Relaxed crystal structures

ThTi2O6 (C2/c), relaxed in PBE:
{"group": "C2/c", "cell": {"a": 10.884, "b": 8.638, "c": 5.225, "beta": 114.88}, "sites": [["Th", "4e", 0, 0.1892, 0.25], ["Ti", "8f", 0.2304, 0.4184, 0.9414], ["O", "8f", 0.1364, 0.0421, 0.65], ["O", "8f", 0.1407, 0.2579, 0.0342], ["O", "8f", 0.1397, 0.4108, 0.5344]]}

ThGeO4 (I41/amd), relaxed in PBE:
{"group": "I4_1/amd", "origin": 2, "cell": {"a": 7.309, "c": 6.597}, "sites": [["Th", "4a", 0, 0.75, 0.125], ["Ge", "4b", 0, 0.25, 0.375], ["O", "16h", 0, 0.0679, 0.1959]]}

ThOTe (P4/nmm), relaxed in PBE:
{"group": "P4/nmm", "origin": 2, "cell": {"a": 4.136, "c": 7.713}, "sites": [["Th", "2c", 0.25, 0.25, 0.167], ["O", "2a", 0.75, 0.25, 0], ["Te", "2c", 0.25, 0.25, 0.6362]]}

K2ThO3 (C2/m), relaxed in PBE:
{"group": "C2/m", "cell": {"a": 6.467, "b": 11.164, "c": 6.72, "beta": 109.27}, "sites": [["Th", "4g", 0, 0.1672, 0], ["K", "2b", 0, 0.5, 0], ["K", "2c", 0, 0, 0.5], ["K", "4h", 0, 0.3414, 0.5], ["O", "4i", 0.1822, 0, 0.1961], ["O", "8j", 0.26, 0.3072, 0.1951]]}

Rb2ThO3 (C2/m), relaxed in PBE:
{"group": "C2/m", "cell": {"a": 6.571, "b": 11.342, "c": 7.048, "beta": 108.5}, "sites": [["Th", "4g", 0, 0.1671, 0], ["Rb", "2b", 0, 0.5, 0], ["Rb", "2c", 0, 0, 0.5], ["Rb", "4h", 0, 0.3421, 0.5], ["O", "4i", 0.1679, 0, 0.1855], ["O", "8j", 0.263, 0.3015, 0.1875]]}

ThAs2O7 (Cmcm), relaxed in PBE:
{"group": "Cmcm", "cell": {"a": 6.129, "b": 10.127, "c": 13.385}, "sites": [["Th", "4a", 0, 0, 0], ["As", "8f", 0, 0.3499, 0.1281], ["O", "4c", 0, 0.2816, 0.25], ["O", "8f", 0, 0.2106, 0.0588], ["O", "16h", 0.2281, 0.4403, 0.1113]]}

Cs4Th3O8 (R-3m), relaxed in PBE:
{"group": "R-3m", "cell": {"a": 7.667, "c": 20.738}, "sites": [["Cs", "3a", 0, 0, 0], ["Cs", "9d", 0.5, 0, 0.5], ["Th", "9e", 0.5, 0, 0], ["O", "6c", 0, 0, 0.2728], ["O", "18h", 0.1943, 0.8057, 0.0512]]}

K4Th3O8 (R-3m), relaxed in PBE:
{"group": "R-3m", "cell": {"a": 7.431, "c": 18.806}, "sites": [["K", "3a", 0, 0, 0], ["K", "9d", 0.5, 0, 0.5], ["Th", "9e", 0.5, 0, 0], ["O", "6c", 0, 0, 0.267], ["O", "18h", 0.1851, 0.8149, 0.0574]]}

Th2SnO2 (I4/mmm), relaxed in PBE:
{"group": "I4/mmm", "cell": {"a": 4.006, "c": 13.028}, "sites": [["Th", "4e", 0, 0, 0.351], ["O", "4d", 0, 0.5, 0.25], ["Sn", "2a", 0, 0, 0]]}

ThV2O7 (P63/mmc), relaxed in PBE:
{"group": "P6_3/mmc", "cell": {"a": 6.071, "c": 14.612}, "sites": [["Th", "2a", 0, 0, 0], ["V", "4f", "1/3", "2/3", 0.1284], ["O", "2c", "1/3", "2/3", 0.25], ["O", "12k", 0.1811, 0.3622, 0.0893]]}

ThAs2O7 (P63/mmc), relaxed in PBE:
{"group": "P6_3/mmc", "cell": {"a": 6.069, "c": 14.052}, "sites": [["Th", "2a", 0, 0, 0], ["As", "4f", "1/3", "2/3", 0.1263], ["O", "2c", "1/3", "2/3", 0.25], ["O", "12k", 0.1797, 0.3594, 0.0925]]}
